Relaxed crystal structures

Sr5VSb4 (P-6m2), relaxed in r2SCAN:
{"group": "P-6m2", "cell": {"a": 5.178, "c": 15.366}, "sites": [["Sr", "1a", 0, 0, 0], ["Sr", "2g", 0, 0, 0.377], ["Sr", "2h", "1/3", "2/3", 0.1833], ["V", "1f", "2/3", "1/3", 0.5], ["Sb", "1d", "1/3", "2/3", 0.5], ["Sb", "1e", "2/3", "1/3", 0], ["Sb", "2i", "2/3", "1/3", 0.2843]]}

Sr5VSb4 (Cmc21), relaxed in r2SCAN:
{"group": "Cmc2_1", "cell": {"a": 10.058, "b": 18.63, "c": 8.133}, "sites": [["V", "4a", 0, 0.3414, 0.25], ["Sb", "4a", 0, 0.3431, 0.6], ["Sb", "4a", 0, 0.1999, 0.1368], ["Sb", "8b", 0.2306, 0.4099, 0.1543], ["Sr", "4a", 0, 0.5276, 0.3816], ["Sr", "8b", 0.2597, 0.2295, 0.3915], ["Sr", "8b", 0.2954, 0.4279, 0.5428]]}

Sr5VSb4 (R3), relaxed in r2SCAN:
{"group": "R3", "cell": {"a": 14.332, "c": 16.914}, "sites": [["V", "9b", 0.9134, 0.9046, 0.0517], ["Sb", "9b", 0.1714, 0.9639, 0.1905], ["Sb", "9b", 0.1599, 0.1914, 0.9571], ["Sb", "9b", 0.1634, 0.9527, 0.6995], ["Sb", "9b", 0.1702, 0.2094, 0.4441], ["Sr", "3a", 0, 0, 0.2978], ["Sr", "3a", 0, 0, 0.5554], ["Sr", "3a", 0, 0, 0.8105], ["Sr", "9b", 0.133, 0.7434, 0.2993], ["Sr", "9b", 0.1081, 0.735, 0.8053], ["Sr", "9b", 0.626, 0.7419, 0.5447], ["Sr", "9b", 0.6096, 0.7323, 0.0455]]}

Sr5ZnSb4 (R3), no spin, relaxed in r2SCAN:
{"group": "R3", "cell": {"a": 14.316, "c": 16.961}, "sites": [["Zn", "9b", 0.8858, 0.8793, 0.0517], ["Sb", "9b", 0.1735, 0.9661, 0.1947], ["Sb", "9b", 0.1628, 0.1914, 0.96], ["Sb", "9b", 0.1659, 0.9538, 0.7], ["Sb", "9b", 0.1676, 0.2099, 0.4465], ["Sr", "3a", 0, 0, 0.3052], ["Sr", "3a", 0, 0, 0.5584], ["Sr", "3a", 0, 0, 0.8106], ["Sr", "9b", 0.1303, 0.7408, 0.3014], ["Sr", "9b", 0.108, 0.7339, 0.8055], ["Sr", "9b", 0.6229, 0.7395, 0.5459], ["Sr", "9b", 0.6094, 0.735, 0.0495]]}

Sr5VSb4 (C2), relaxed in r2SCAN:
{"group": "C2", "cell": {"a": 20.092, "b": 20.023, "c": 14.354, "beta": 135.75}, "sites": [["V", "4c", 0.9764, 0.975, 0.8936], ["V", "4c", 0.8966, 0.067, 0.8117], ["V", "4c", 0.9428, 0.019, 0.7206], ["Sb", "2a", 0, 0.1717, 0], ["Sb", "2a", 0, 0.6849, 0], ["Sb", "2b", 0, 0.4291, 0.5], ["Sb", "2b", 0, 0.9282, 0.5], ["Sb", "4c", 0.2358, 0.0569, 0.4684], ["Sb", "4c", 0.2496, 0.3044, -0.0008], ["Sb", "4c", 0.1721, -0.0132, 0.1229], ["Sb", "4c", 0.1841, 0.4943, 0.1273], ["Sb", "4c", 0.6897, 0.2399, 0.6255], ["Sb", "4c", 0.6894, 0.7403, 0.6242], ["Sb", "4c", 0.0565, 0.1105, 0.7476], ["Sb", "4c", 0.0638, 0.6145, 0.7513], ["Sb", "4c", 0.94, 0.8779, 0.7398], ["Sb", "4c", 0.9365, 0.3709, 0.7488], ["Sr", "4c", 0.9498, 0.5301, 0.8248], ["Sr", "4c", 0.1227, 0.2138, 0.3204], ["Sr", "4c", 0.1211, 0.7101, 0.3206], ["Sr", "4c", 0.3809, 0.9535, 0.184], ["Sr", "4c", 0.3638, 0.4507, 0.1803], ["Sr", "4c", 0.0544, 0.2765, 0.6761], ["Sr", "4c", 0.0576, 0.7737, 0.6757], ["Sr", "4c", 0.1967, 0.1526, 0.0674], ["Sr", "4c", 0.1932, 0.6509, 0.0675], ["Sr", "4c", 0.6198, 0.0832, 0.5699], ["Sr", "4c", 0.6281, 0.5802, 0.5801], ["Sr", "4c", 0.2985, 0.3999, 0.413], ["Sr", "4c", 0.3052, 0.901, 0.4317], ["Sr", "4c", 0.3708, 0.3229, 0.9274], ["Sr", "4c", 0.3763, 0.8331, 0.9331]]}

Sr5VSb4 (R3), relaxed in r2SCAN:
{"group": "R3", "cell": {"a": 14.161, "c": 34.644}, "sites": [["V", "9b", 0.0903, 0.0992, 0.0195], ["V", "3a", 0, 0, 0.076], ["V", "3a", 0, 0, 0.511], ["V", "3a", 0, 0, 0.5649], ["Sb", "9b", 0.8359, 0.0334, 0.0937], ["Sb", "9b", 0.8402, 0.0376, 0.5983], ["Sb", "9b", 0.8342, 0.8013, 0.9756], ["Sb", "9b", 0.8494, 0.8072, 0.4747], ["Sb", "9b", 0.8291, 0.0412, 0.347], ["Sb", "9b", 0.8324, 0.0436, 0.848], ["Sb", "9b", 0.8281, 0.7901, 0.2229], ["Sb", "9b", 0.8256, 0.7902, 0.7239], ["Sr", "3a", 0, 0, 0.1671], ["Sr", "3a", 0, 0, 0.2807], ["Sr", "3a", 0, 0, 0.4016], ["Sr", "3a", 0, 0, 0.6603], ["Sr", "3a", 0, 0, 0.7799], ["Sr", "3a", 0, 0, 0.9027], ["Sr", "9b", 0.8766, 0.2608, 0.1498], ["Sr", "9b", 0.8788, 0.2602, 0.6477], ["Sr", "9b", 0.894, 0.2583, 0.4008], ["Sr", "9b", 0.8774, 0.2666, 0.8947], ["Sr", "9b", 0.3732, 0.2613, 0.2705], ["Sr", "9b", 0.3825, 0.2574, 0.7729], ["Sr", "9b", 0.3894, 0.2717, 0.0229], ["Sr", "9b", 0.3722, 0.2563, 0.5241]]}

Sr5VSb4 (C2), relaxed in r2SCAN:
{"group": "C2", "cell": {"a": 20.22, "b": 20.116, "c": 14.23, "beta": 135.34}, "sites": [["V", "2a", 0, 0.952, 0], ["V", "2a", 0, 0.0694, 0], ["V", "4c", 0.0021, 0.0336, 0.8304], ["V", "4c", 0.8606, 0.0039, 0.7482], ["Sb", "2a", 0, 0.1974, 0], ["Sb", "2a", 0, 0.688, 0], ["Sb", "2b", 0, 0.433, 0.5], ["Sb", "2b", 0, 0.9279, 0.5], ["Sb", "4c", 0.2463, 0.0527, 0.4888], ["Sb", "4c", 0.2521, 0.3112, 0.0029], ["Sb", "4c", 0.1689, 1.0037, 0.0969], ["Sb", "4c", 0.1865, 0.4977, 0.134], ["Sb", "4c", 0.686, 0.2445, 0.6152], ["Sb", "4c", 0.6878, 0.7395, 0.6222], ["Sb", "4c", 0.0659, 0.1172, 0.7552], ["Sb", "4c", 0.0651, 0.6181, 0.7517], ["Sb", "4c", 0.943, 0.8929, 0.7702], ["Sb", "4c", 0.9408, 0.3684, 0.7564], ["Sr", "4c", 0.9512, 0.5298, 0.8262], ["Sr", "4c", 0.1228, 0.2028, 0.3179], ["Sr", "4c", 0.1232, 0.7098, 0.3209], ["Sr", "4c", 0.3795, 0.9571, 0.1786], ["Sr", "4c", 0.3647, 0.4557, 0.1857], ["Sr", "4c", 0.0566, 0.278, 0.6818], ["Sr", "4c", 0.0581, 0.7769, 0.6756], ["Sr", "4c", 0.2017, 0.1673, 0.075], ["Sr", "4c", 0.1943, 0.6524, 0.0709], ["Sr", "4c", 0.6196, 0.0852, 0.5681], ["Sr", "4c", 0.6239, 0.5811, 0.5693], ["Sr", "4c", 0.3036, 0.4042, 0.4312], ["Sr", "4c", 0.3232, 0.8951, 0.4522], ["Sr", "4c", 0.3648, 0.3244, 0.9175], ["Sr", "4c", 0.3736, 0.8405, 0.9234]]}

Sr5VSb4 (P1), relaxed in r2SCAN:
{"group": "P1", "cell": {"a": 13.939, "b": 14.011, "c": 14.267, "alpha": 61.59, "beta": 61.68, "gamma": 61.66}, "sites": [["Sr", "1a", 0, 0, 0], ["Sr", "1a", 0.0004, 0.2452, 0.1326], ["Sr", "1a", 0.1071, 0.8878, 0.2547], ["Sr", "1a", 0.113, 0.2477, 0.7524], ["Sr", "1a", 0.1409, 0.6299, 0.6135], ["Sr", "1a", 0.2419, 0.893, 0.4939], ["Sr", "1a", 0.244, 0.5123, 0.3812], ["Sr", "1a", 0.2604, 0.3417, 0.8732], ["Sr", "1a", 0.2666, 0.2444, 0.2639], ["Sr", "1a", 0.3606, 0.1446, 0.5112], ["Sr", "1a", 0.3607, 0.5033, 0.0049], ["Sr", "1a", 0.362, 0.0056, 0.1423], ["Sr", "1a", 0.374, 0.8687, 0.8824], ["Sr", "1a", 0.488, 0.7687, 0.6318], ["Sr", "1a", 0.4894, 0.6286, 0.1265], ["Sr", "1a", 0.4946, 0.1204, 0.7651], ["Sr", "1a", 0.5013, 0.498, 0.5127], ["Sr", "1a", 0.5882, 0.7544, 0.2862], ["Sr", "1a", 0.6124, 0.2519, 0.3947], ["Sr", "1a", 0.6167, 0.3888, 0.7603], ["Sr", "1a", 0.6249, 0.1335, 0.1351], ["Sr", "1a", 0.7264, 0.8838, 0.3891], ["Sr", "1a", 0.7369, 0.0349, 0.8742], ["Sr", "1a", 0.7365, 0.3809, 0.0227], ["Sr", "1a", 0.7494, 0.7615, 0.7568], ["Sr", "1a", 0.857, 0.5048, 0.6475], ["Sr", "1a", 0.8598, 0.0109, 0.4905], ["Sr", "1a", 0.8785, 0.3696, 0.3874], ["Sr", "1a", 0.965, 0.6196, 0.3155], ["Sr", "1a", 0.9863, 0.1376, 0.6216], ["V", "1a", 0.0227, 0.6969, 0.0313], ["V", "1a", 0.1148, 0.5821, 0.9021], ["V", "1a", 0.1374, 0.7892, 0.7925], ["V", "1a", 0.771, 0.7185, 0.0569], ["V", "1a", 0.9086, 0.5373, 0.0608], ["V", "1a", 0.9472, 0.7037, 0.8897], ["Sb", "1a", 0.0838, 0.3522, 0.4799], ["Sb", "1a", 0.0868, 0.1055, 0.3455], ["Sb", "1a", 0.0889, 0.4617, 0.1249], ["Sb", "1a", 0.1708, 0.7273, 0.0926], ["Sb", "1a", 0.2081, 0.9648, 0.7244], ["Sb", "1a", 0.2104, 0.0911, 0.9731], ["Sb", "1a", 0.3159, 0.6053, 0.7373], ["Sb", "1a", 0.3324, 0.349, 0.6076], ["Sb", "1a", 0.337, 0.7198, 0.3491], ["Sb", "1a", 0.4607, 0.9837, 0.3543], ["Sb", "1a", 0.4631, 0.3611, 0.2236], ["Sb", "1a", 0.4651, 0.2249, 0.9776], ["Sb", "1a", 0.5803, 0.9723, 0.6077], ["Sb", "1a", 0.5848, 0.6003, 0.8559], ["Sb", "1a", 0.588, 0.8526, 0.9784], ["Sb", "1a", 0.6993, 0.5948, 0.4897], ["Sb", "1a", 0.7106, 0.2259, 0.6005], ["Sb", "1a", 0.7202, 0.4963, 0.2114], ["Sb", "1a", 0.8178, 0.8456, 0.1161], ["Sb", "1a", 0.8309, 0.1004, 0.2262], ["Sb", "1a", 0.8435, 0.2306, 0.8505], ["Sb", "1a", 0.953, 0.7289, 0.4876], ["Sb", "1a", 0.973, 0.8757, 0.6978], ["Sb", "1a", 0.9766, 0.5063, 0.8653]]}

Sr5VSb4 (R3), relaxed in r2SCAN:
{"group": "R3", "cell": {"a": 14.121, "c": 35.116}, "sites": [["V", "9b", 0.0977, 0.1079, 0.0185], ["V", "3a", 0, 0, 0.0742], ["V", "3a", 0, 0, 0.9644], ["V", "3a", 0, 0, 0.8747], ["Sb", "9b", 0.8374, 0.0352, 0.0925], ["Sb", "9b", 0.8263, 0.0345, 0.5963], ["Sb", "9b", 0.8298, 0.7956, 0.9756], ["Sb", "9b", 0.8345, 0.7916, 0.4724], ["Sb", "9b", 0.8319, 0.0501, 0.3457], ["Sb", "9b", 0.845, 0.0444, 0.8463], ["Sb", "9b", 0.8323, 0.7889, 0.2213], ["Sb", "9b", 0.8285, 0.7899, 0.7201], ["Sr", "3a", 0, 0, 0.1655], ["Sr", "3a", 0, 0, 0.2782], ["Sr", "3a", 0, 0, 0.4015], ["Sr", "3a", 0, 0, 0.5278], ["Sr", "3a", 0, 0, 0.6494], ["Sr", "3a", 0, 0, 0.7718], ["Sr", "9b", 0.8805, 0.2627, 0.1473], ["Sr", "9b", 0.8716, 0.2553, 0.6463], ["Sr", "9b", 0.8974, 0.265, 0.3991], ["Sr", "9b", 0.8843, 0.2693, 0.8957], ["Sr", "9b", 0.3838, 0.2653, 0.2673], ["Sr", "9b", 0.3833, 0.2585, 0.7726], ["Sr", "9b", 0.3948, 0.2767, 0.0209], ["Sr", "9b", 0.376, 0.2565, 0.5235]]}

Sr5VSb4 (P1), relaxed in r2SCAN:
{"group": "P1", "cell": {"a": 14.275, "b": 14.27, "c": 14.266, "alpha": 59.21, "beta": 59.39, "gamma": 59.29}, "sites": [["V", "1a", 0.1162, 0.0287, 0.9106], ["V", "1a", 0.9148, 0.1195, 0.028], ["V", "1a", 0.0322, 0.9088, 0.1154], ["V", "1a", 0.0731, 0.0751, 0.0773], ["V", "1a", 0.9649, 0.9654, 0.9636], ["V", "1a", 0.8754, 0.8766, 0.8735], ["Sb", "1a", 0.9299, 0.2929, 0.057], ["Sb", "1a", 0.0565, 0.9324, 0.2917], ["Sb", "1a", 0.2893, 0.0605, 0.9299], ["Sb", "1a", 0.4216, 0.8079, 0.5614], ["Sb", "1a", 0.5611, 0.4257, 0.804], ["Sb", "1a", 0.8031, 0.5647, 0.4225], ["Sb", "1a", 0.8067, 0.9444, 0.1795], ["Sb", "1a", 0.1791, 0.8071, 0.9383], ["Sb", "1a", 0.9421, 0.1826, 0.8049], ["Sb", "1a", 0.3063, 0.4329, 0.6798], ["Sb", "1a", 0.68, 0.3104, 0.4285], ["Sb", "1a", 0.4288, 0.6847, 0.306], ["Sb", "1a", 0.1739, 0.5729, 0.2931], ["Sb", "1a", 0.2949, 0.1822, 0.5616], ["Sb", "1a", 0.5593, 0.3009, 0.1783], ["Sb", "1a", 0.6918, 0.0488, 0.8016], ["Sb", "1a", 0.8011, 0.6941, 0.0447], ["Sb", "1a", 0.045, 0.8051, 0.6901], ["Sb", "1a", 0.053, 0.1815, 0.4311], ["Sb", "1a", 0.4322, 0.057, 0.1773], ["Sb", "1a", 0.1772, 0.4362, 0.0526], ["Sb", "1a", 0.5484, 0.6846, 0.9289], ["Sb", "1a", 0.9295, 0.5511, 0.6815], ["Sb", "1a", 0.6802, 0.934, 0.5483], ["Sr", "1a", 0.1656, 0.1692, 0.1642], ["Sr", "1a", 0.2777, 0.282, 0.2769], ["Sr", "1a", 0.3994, 0.4067, 0.4003], ["Sr", "1a", 0.5274, 0.5309, 0.527], ["Sr", "1a", 0.6483, 0.6526, 0.6493], ["Sr", "1a", 0.7711, 0.7746, 0.7712], ["Sr", "1a", 0.0274, 0.5325, 0.8837], ["Sr", "1a", 0.8831, 0.032, 0.5287], ["Sr", "1a", 0.5292, 0.8888, 0.0265], ["Sr", "1a", 0.517, 0.0335, 0.3902], ["Sr", "1a", 0.3894, 0.5226, 0.0285], ["Sr", "1a", 0.0294, 0.3953, 0.5165], ["Sr", "1a", 0.2976, 0.7722, 0.1309], ["Sr", "1a", 0.1342, 0.2986, 0.7663], ["Sr", "1a", 0.7639, 0.1384, 0.2951], ["Sr", "1a", 0.7799, 0.2841, 0.6262], ["Sr", "1a", 0.6263, 0.7837, 0.2796], ["Sr", "1a", 0.2804, 0.6289, 0.7785], ["Sr", "1a", 0.6507, 0.1522, 0.0028], ["Sr", "1a", -0.0005, 0.6549, 0.1478], ["Sr", "1a", 0.1481, 0.0058, 0.6497], ["Sr", "1a", 0.1543, 0.6521, 0.5131], ["Sr", "1a", 0.5132, 0.1596, 0.6471], ["Sr", "1a", 0.6462, 0.5176, 0.1555], ["Sr", "1a", 0.4147, 0.9067, 0.7435], ["Sr", "1a", 0.7431, 0.4182, 0.9031], ["Sr", "1a", 0.9004, 0.7481, 0.4157], ["Sr", "1a", 0.8985, 0.4073, 0.2663], ["Sr", "1a", 0.2666, 0.9029, 0.4032], ["Sr", "1a", 0.4037, 0.2702, 0.8991]]}

Sr5VSb4 (P1), relaxed in r2SCAN:
{"group": "P1", "cell": {"a": 14.08, "b": 14.17, "c": 14.3, "alpha": 59.7, "beta": 60.39, "gamma": 59.61}, "sites": [["V", "1a", 0.11, 0.028, 0.92], ["V", "1a", 0.9273, 0.1067, 0.0323], ["V", "1a", 0.0587, 0.8853, 0.1258], ["V", "1a", 0.0917, 0.0424, 0.0913], ["V", "1a", 0.2239, 0.7785, 0.2303], ["V", "1a", 0.2937, 0.8377, 0.0273], ["Sb", "1a", 0.9363, 0.2776, 0.0639], ["Sb", "1a", 0.0424, 0.9394, 0.3182], ["Sb", "1a", 0.2915, 0.0644, 0.9222], ["Sb", "1a", 0.417, 0.816, 0.5599], ["Sb", "1a", 0.5451, 0.4412, 0.8186], ["Sb", "1a", 0.7912, 0.5718, 0.4359], ["Sb", "1a", 0.8189, 0.9444, 0.1766], ["Sb", "1a", 0.174, 0.81, 0.9373], ["Sb", "1a", 0.9249, 0.1799, 0.8235], ["Sb", "1a", 0.2927, 0.44, 0.6911], ["Sb", "1a", 0.6592, 0.3264, 0.4346], ["Sb", "1a", 0.3924, 0.7001, 0.3136], ["Sb", "1a", 0.1553, 0.6045, 0.2985], ["Sb", "1a", 0.2812, 0.1985, 0.5627], ["Sb", "1a", 0.5373, 0.319, 0.1924], ["Sb", "1a", 0.6597, 0.0703, 0.8178], ["Sb", "1a", 0.7809, 0.6892, 0.0686], ["Sb", "1a", 0.0371, 0.8177, 0.6956], ["Sb", "1a", 0.0363, 0.1945, 0.4394], ["Sb", "1a", 0.4187, 0.0634, 0.1921], ["Sb", "1a", 0.1662, 0.4444, 0.0637], ["Sb", "1a", 0.5208, 0.7084, 0.9411], ["Sb", "1a", 0.908, 0.5621, 0.699], ["Sb", "1a", 0.6695, 0.9463, 0.5581], ["Sr", "1a", 0.1511, 0.1802, 0.1734], ["Sr", "1a", 0.2651, 0.2891, 0.2866], ["Sr", "1a", 0.3807, 0.4185, 0.4152], ["Sr", "1a", 0.5113, 0.5444, 0.5343], ["Sr", "1a", 0.6398, 0.6599, 0.6602], ["Sr", "1a", 0.7574, 0.7935, 0.7902], ["Sr", "1a", 0.884, 0.9125, 0.9126], ["Sr", "1a", 0.0113, 0.5391, 0.8994], ["Sr", "1a", 0.862, 0.0443, 0.5478], ["Sr", "1a", 0.5052, 0.8991, 0.0438], ["Sr", "1a", 0.5082, 0.0456, 0.3954], ["Sr", "1a", 0.3679, 0.54, 0.0415], ["Sr", "1a", 0.0149, 0.4058, 0.5299], ["Sr", "1a", 0.1182, 0.3008, 0.78], ["Sr", "1a", 0.7561, 0.1494, 0.2971], ["Sr", "1a", 0.7594, 0.294, 0.6455], ["Sr", "1a", 0.6214, 0.7952, 0.2858], ["Sr", "1a", 0.2705, 0.6397, 0.7831], ["Sr", "1a", 0.6314, 0.1683, 0.023], ["Sr", "1a", -0.0152, 0.6568, 0.165], ["Sr", "1a", 0.14, 0.0205, 0.6508], ["Sr", "1a", 0.1283, 0.6613, 0.5421], ["Sr", "1a", 0.4988, 0.1729, 0.6558], ["Sr", "1a", 0.619, 0.5305, 0.1693], ["Sr", "1a", 0.4057, 0.9228, 0.7321], ["Sr", "1a", 0.7347, 0.4195, 0.9192], ["Sr", "1a", 0.8811, 0.7645, 0.426], ["Sr", "1a", 0.8782, 0.4178, 0.2774], ["Sr", "1a", 0.2451, 0.9156, 0.417], ["Sr", "1a", 0.3937, 0.2787, 0.9074]]}

Sr5VSb4 (P1), relaxed in r2SCAN:
{"group": "P1", "cell": {"a": 10.056, "b": 19.989, "c": 10.01, "alpha": 90.28, "beta": 90.47, "gamma": 89.13}, "sites": [["V", "1a", 0.941, 0.0255, 0.157], ["V", "1a", 0.13, 0.9915, 0.0486], ["V", "1a", 0.0044, 0.1033, 0.9599], ["V", "1a", 0.1277, 0.1015, 0.1485], ["V", "1a", 0.0068, 0.2375, 0.0152], ["V", "1a", 0.8617, 0.1707, 0.1484], ["Sb", "1a", 0.3379, 0.0106, 0.2358], ["Sb", "1a", 0.3797, 0.499, 0.2463], ["Sb", "1a", 0.1084, 0.0083, 0.7737], ["Sb", "1a", 0.1321, 0.5007, 0.7531], ["Sb", "1a", 0.2554, 0.1906, -0.0029], ["Sb", "1a", 0.2499, 0.6916, 0.0016], ["Sb", "1a", 0.7387, 0.0659, 0.0018], ["Sb", "1a", 0.7594, 0.5581, 0.0006], ["Sb", "1a", 0.9831, 0.1184, 0.3754], ["Sb", "1a", 0.0046, 0.6246, 0.3765], ["Sb", "1a", 0.0072, 0.3614, 0.1066], ["Sb", "1a", 0.9956, 0.8853, 0.1239], ["Sb", "1a", 0.8996, 0.2358, 0.7709], ["Sb", "1a", 0.8766, 0.7527, 0.7563], ["Sb", "1a", 0.6414, 0.2415, 0.2456], ["Sb", "1a", 0.6287, 0.7489, 0.2483], ["Sb", "1a", 0.7623, 0.4282, 0.4931], ["Sb", "1a", 0.7483, 0.9387, 0.4887], ["Sb", "1a", 0.2549, 0.3125, 0.4902], ["Sb", "1a", 0.2496, 0.8185, 0.4961], ["Sb", "1a", 0.5149, 0.3722, 0.8706], ["Sb", "1a", 0.4959, 0.8809, 0.8744], ["Sb", "1a", 0.4967, 0.1253, 0.6282], ["Sb", "1a", 0.5058, 0.625, 0.6255], ["Sr", "1a", 0.0808, 0.5359, 0.0725], ["Sr", "1a", 0.9276, 0.7106, 0.0744], ["Sr", "1a", 0.4419, 0.4669, 0.5663], ["Sr", "1a", 0.4283, 0.9612, 0.5732], ["Sr", "1a", 0.9403, 0.2871, 0.4116], ["Sr", "1a", 0.9282, 0.7819, 0.4372], ["Sr", "1a", 0.5912, 0.2171, 0.922], ["Sr", "1a", 0.5722, 0.7145, 0.9264], ["Sr", "1a", 0.3418, 0.1752, 0.3379], ["Sr", "1a", 0.3244, 0.6591, 0.3215], ["Sr", "1a", 0.2012, 0.346, 0.8053], ["Sr", "1a", 0.1788, 0.836, 0.8168], ["Sr", "1a", 0.8104, 0.0842, 0.6661], ["Sr", "1a", 0.8281, 0.5908, 0.6818], ["Sr", "1a", 0.6853, 0.4102, 0.1696], ["Sr", "1a", 0.6677, 0.9028, 0.1733], ["Sr", "1a", 0.5784, 0.2882, 0.5698], ["Sr", "1a", 0.5705, 0.7829, 0.5678], ["Sr", "1a", 0.4193, 0.04, 0.9213], ["Sr", "1a", 0.4361, 0.5361, 0.9268], ["Sr", "1a", 0.0794, 0.4666, 0.4353], ["Sr", "1a", 0.0738, 0.9596, 0.4341], ["Sr", "1a", 0.8332, 0.4106, 0.8154], ["Sr", "1a", 0.8147, 0.9095, 0.8158], ["Sr", "1a", 0.6459, 0.079, 0.3315], ["Sr", "1a", 0.6852, 0.5878, 0.3207], ["Sr", "1a", 0.3328, 0.345, 0.172], ["Sr", "1a", 0.3239, 0.8343, 0.1752], ["Sr", "1a", 0.1827, 0.1644, 0.6664], ["Sr", "1a", 0.184, 0.659, 0.6797]]}

Sr5VSb4 (P-1), relaxed in r2SCAN:
{"group": "P-1", "cell": {"a": 4.779, "b": 8.697, "c": 34.663, "alpha": 95.56, "beta": 93.94, "gamma": 90.02}, "sites": [["Sr", "2i", 0.0376, 0.1325, 0.0743], ["Sr", "2i", 0.0598, 0.7261, 0.1167], ["Sr", "2i", 0.1013, 0.0177, 0.2019], ["Sr", "2i", 0.1461, 0.4073, 0.2914], ["Sr", "2i", 0.2219, 0.9641, 0.4435], ["Sr", "2i", 0.2669, 0.6434, 0.534], ["Sr", "2i", 0.3076, 0.4017, 0.6155], ["Sr", "2i", 0.3248, 0.9153, 0.65], ["Sr", "2i", 0.3658, 0.221, 0.7325], ["Sr", "2i", 0.4101, 0.617, 0.8213], ["V", "2i", 0.0223, 0.4721, 0.032], ["V", "2i", 0.4877, 0.3607, 0.9929], ["Sb", "2i", 0.0186, 0.7894, 0.0206], ["Sb", "2i", 0.1048, 0.6216, 0.2086], ["Sb", "2i", 0.1703, 0.7863, 0.34], ["Sb", "2i", 0.1972, 0.3075, 0.394], ["Sb", "2i", 0.2619, 0.2422, 0.5238], ["Sb", "2i", 0.3699, 0.8234, 0.7405], ["Sb", "2i", 0.4334, 0.9843, 0.8677], ["Sb", "2i", 0.4594, 0.5432, 0.9271]]}
